Relaxed surfaces of ScIr2Mg2 (I4/mmm)

Miller indices refer to the conventional cell with roughly a = 3.2 Å, c = 16.5 Å. A slab's termination, or an adsorbate's site, needn't be the most stable one. Unless it was free, the lattice is the bulk crystal's, which may come from another functional.

A (001) slab (2 Ir, 2 Mg and 1 Sc atoms), relaxed in RPBE:
5
Lattice="3.2305 0 0 0 3.2305 0 0 0 21.1341" pbc="T T F"
Mg 0 0 7.475
Ir 1.615 1.615 8.929
Sc 0 0 10.567
Ir 1.615 1.615 12.205
Mg 0 0 13.659

A (001) slab with CO added as an adsorbate (1 C, 8 Ir, 8 Mg, 1 O and 4 Sc atoms), relaxed in RPBE with the first 12 atoms held:
22
Lattice="6.461 0 0 0 6.461 0 0 0 21.1341" pbc="T T F"
Mg 0 0 6.225
Mg 3.23 0 6.225
Mg 0 3.23 6.225
Mg 3.23 3.23 6.225
Ir 1.615 1.615 7.679
Ir 4.846 1.615 7.679
Ir 1.615 4.846 7.679
Ir 4.846 4.846 7.679
Sc 0 0 9.317
Sc 3.23 0 9.317
Sc 0 3.23 9.317
Sc 3.23 3.23 9.317
Ir 4.846 1.615 10.933
Ir 1.615 4.846 10.933
Ir 4.846 4.846 10.885
Ir 1.615 1.615 11.379
Mg 3.344 3.344 12.446
Mg 6.348 3.344 12.446
Mg 3.344 6.348 12.446
Mg 6.348 6.348 12.446
C 1.615 1.615 13.251
O 1.615 1.615 14.46

A (001) slab with CO added as an adsorbate (1 C, 8 Ir, 8 Mg, 1 O and 4 Sc atoms), relaxed in RPBE with the first 12 atoms held:
22
Lattice="6.461 0 0 0 6.461 0 0 0 21.1341" pbc="T T F"
Mg 0 0 6.225
Mg 3.23 0 6.225
Mg 0 3.23 6.225
Mg 3.23 3.23 6.225
Ir 1.615 1.615 7.679
Ir 4.846 1.615 7.679
Ir 1.615 4.846 7.679
Ir 4.846 4.846 7.679
Sc 0 0 9.317
Sc 3.23 0 9.317
Sc 0 3.23 9.317
Sc 3.23 3.23 9.317
Ir 1.605 1.605 10.959
Ir 4.856 1.605 10.96
Ir 1.605 4.856 10.959
Ir 4.856 4.856 10.959
Mg 3.23 0 12.423
Mg 0 3.231 12.423
Mg 3.23 3.23 12.403
Mg 0 0 12.5
C 0.006 6.451 14.797
O 0.008 6.446 15.95

A (001) slab (8 Ir, 8 Mg and 4 Sc atoms), relaxed in RPBE with the first 12 atoms held:
20
Lattice="6.461 0 0 0 6.461 0 0 0 21.1341" pbc="T T F"
Mg 0 0 6.225
Mg 3.23 0 6.225
Mg 0 3.23 6.225
Mg 3.23 3.23 6.225
Ir 1.615 1.615 7.679
Ir 4.846 1.615 7.679
Ir 1.615 4.846 7.679
Ir 4.846 4.846 7.679
Sc 0 0 9.317
Sc 3.23 0 9.317
Sc 0 3.23 9.317
Sc 3.23 3.23 9.317
Ir 1.615 1.615 10.962
Ir 4.846 1.615 10.962
Ir 1.615 4.846 10.962
Ir 4.846 4.846 10.96
Mg 0 0 12.425
Mg 3.231 0 12.425
Mg 0 3.231 12.425
Mg 3.231 3.231 12.425
